Relaxed surfaces of Bi2O3 (C2/c)

Miller indices refer to the conventional cell with roughly a = 13.5 Å, b = 5.5 Å, c = 10.2 Å, beta = 112.3°. A slab's termination, or an adsorbate's site, needn't be the most stable one. Unless it was free, the lattice is the bulk crystal's, which may come from another functional.

A (10-1) slab (24 Bi and 36 O atoms), relaxed in r2SCAN+rVV10:
60
Lattice="5.5193 0 0 0 13.1212 0 0 0 27.1755" pbc="T T F"
Bi 5.276 2.745 7.263
O 3.437 3.869 7.298
Bi 3.003 9.306 7.263
O 4.842 10.43 7.298
O 0.607 4.307 8.368
Bi 5.189 6.515 8.356
O 2.153 10.868 8.368
Bi 3.09 13.076 8.356
O 1.392 1.676 8.539
O 1.367 8.237 8.539
O 4.234 1.871 8.904
O 4.045 8.432 8.904
Bi 2.567 3.661 9.147
Bi 0.193 10.222 9.147
O 3.278 5.873 9.293
O 5.001 12.434 9.293
O 0.423 6.488 10.295
O 2.337 13.048 10.295
Bi 0.359 0.857 10.38
Bi 2.4 7.417 10.38
Bi 0.259 4.726 11.987
Bi 2.501 11.287 11.987
O 2.246 5.68 12.056
O 0.514 12.241 12.056
Bi 2.517 1.955 13.186
O 4.963 6.241 13.167
Bi 0.243 8.515 13.186
O 3.316 12.802 13.167
O 4.158 3.641 13.425
O 4.121 10.201 13.425
O 1.361 3.863 13.751
O 1.398 10.423 13.751
O 0.557 1.262 14.009
Bi 3.002 5.549 13.99
O 2.203 7.822 14.009
Bi 5.277 12.109 13.99
O 3.273 1.823 15.119
O 5.006 8.384 15.119
Bi 5.26 2.777 15.188
Bi 3.019 9.338 15.188
Bi 3.119 0.086 16.795
Bi 5.16 6.647 16.795
O 5.096 1.015 16.88
O 3.183 7.576 16.88
O 2.241 1.63 17.883
O 0.518 8.191 17.883
Bi 2.952 3.842 18.029
Bi 5.327 10.403 18.029
O 1.285 5.632 18.272
O 1.475 12.192 18.272
O 4.127 5.827 18.636
O 4.152 12.388 18.636
Bi 0.331 0.988 18.82
O 4.912 3.196 18.808
Bi 2.429 7.549 18.82
O 3.367 9.757 18.808
O 2.082 3.634 19.878
Bi 0.244 4.758 19.912
O 0.677 10.194 19.878
Bi 2.516 11.319 19.912

A (001) slab (16 Bi and 24 O atoms), relaxed in r2SCAN+rVV10:
40
Lattice="5.5193 0 0 -2.7597 6.6806 0 0 0 31.6098" pbc="T T F"
O 2.202 4.648 7.263
Bi 0.37 5.778 7.254
Bi -0.258 1.892 8.308
O -0.461 4.243 8.374
O 1.416 0.064 8.543
O 1.386 6.667 8.908
O 3.284 2.451 9.075
Bi 3.069 4.816 9.108
O 0.552 2.071 10.222
Bi 2.48 0.985 10.313
Bi -0.289 3.649 11.903
O 3.271 2.576 11.966
Bi -2.509 6.434 13.05
O 0.446 2.171 13.165
O 1.373 4.643 13.263
O 2.269 0.348 13.74
O -1.421 4.56 13.663
Bi 2.457 2.765 13.871
Bi 0.237 5.564 15.023
O 2.206 6.633 14.963
O 2.206 0.488 16.646
Bi 0.237 1.557 16.587
Bi 2.457 4.357 17.739
O 5.028 0.092 17.87
O 4.098 2.561 17.947
O 1.373 2.478 18.347
O 0.446 4.951 18.445
Bi 3.01 0.688 18.56
O 3.271 4.546 19.644
Bi -0.289 3.473 19.707
Bi 2.48 6.137 21.297
O 0.552 5.05 21.388
Bi 3.069 2.305 22.502
O 3.284 4.671 22.535
O 1.386 0.454 22.702
O 4.175 0.377 23.067
O -0.461 2.879 23.235
Bi -0.258 5.229 23.302
O 2.202 2.474 24.347
Bi 0.37 1.343 24.355

A (20-3) slab (32 Bi and 48 O atoms), relaxed in r2SCAN+rVV10:
80
Lattice="5.5193 0 0 2.7597 18.4319 0 0 0 28.8938" pbc="T T F"
Bi 5.725 2.46 7.192
O 2.047 3.53 7.537
Bi 5.131 17.929 7.559
O 4.101 1.076 8.146
O 3.3 16.978 8.151
O 1.323 1.129 8.452
O 4.907 3.65 8.696
Bi 2.555 8.821 8.971
Bi 2.955 2.837 9.252
Bi 5.89 5.829 9.275
O 6.229 9.881 9.302
O 5.954 17.244 9.318
Bi 7.931 18.055 9.658
O 4.2 7.435 9.908
O 2.296 4.953 9.975
O 1.511 7.511 10.292
O 3.395 10.009 10.471
Bi 5.745 15.115 10.572
O 7.725 16.054 10.877
Bi 5.356 9.196 11.028
O 5.143 5.27 11.133
Bi 2.438 12.185 11.059
Bi 3.16 6.142 11.45
O 4.115 13.744 11.697
O 6.032 11.305 11.755
O 4.925 16.345 12.047
O 6.832 13.89 12.092
Bi 5.285 3.108 12.284
O 3.297 4.019 12.599
Bi 3.015 0.118 12.688
Bi 2.986 15.472 12.715
O 3.189 11.602 12.918
Bi 5.181 12.491 13.229
O 7.739 17.667 13.291
O 1.386 1.682 13.375
O 4.17 1.798 13.732
O 6.09 4.25 13.834
Bi 3.04 9.464 14.049
Bi 2.538 3.373 14.425
O 5.026 10.356 14.378
Bi 5.298 6.454 14.469
O 5.026 17.902 14.516
Bi 0.28 0.363 14.845
O 3.331 5.577 15.06
O 1.41 8.029 15.162
O 4.146 8.144 15.518
O 2.22 10.592 15.603
Bi 5.181 15.767 15.665
O 3.189 16.657 15.976
Bi 5.775 9.708 16.206
Bi 2.986 12.786 16.179
O 6.057 5.808 16.295
Bi 2.525 6.718 16.61
O 4.925 11.914 16.847
O 6.832 14.368 16.802
O 6.032 16.953 17.139
O 4.115 14.514 17.197
Bi 5.92 3.685 17.444
O 2.383 4.556 17.761
Bi 2.438 16.073 17.835
Bi 2.596 0.631 17.866
O 2.206 12.204 18.017
Bi 5.745 13.143 18.321
O 3.395 18.25 18.423
O 4.271 2.316 18.602
O 5.056 4.873 18.919
O 1.44 2.392 18.986
Bi 2.412 10.204 19.236
Bi 3.131 3.997 19.619
Bi 5.715 6.99 19.642
O 5.954 11.015 19.576
O 6.229 18.378 19.592
Bi 5.314 1.006 19.923
O 2.148 6.176 20.197
O 4.082 8.697 20.441
O 1.341 8.75 20.748
O 3.3 11.28 20.743
Bi 5.131 10.329 21.334
O 4.807 6.297 21.357
Bi 2.966 7.366 21.702
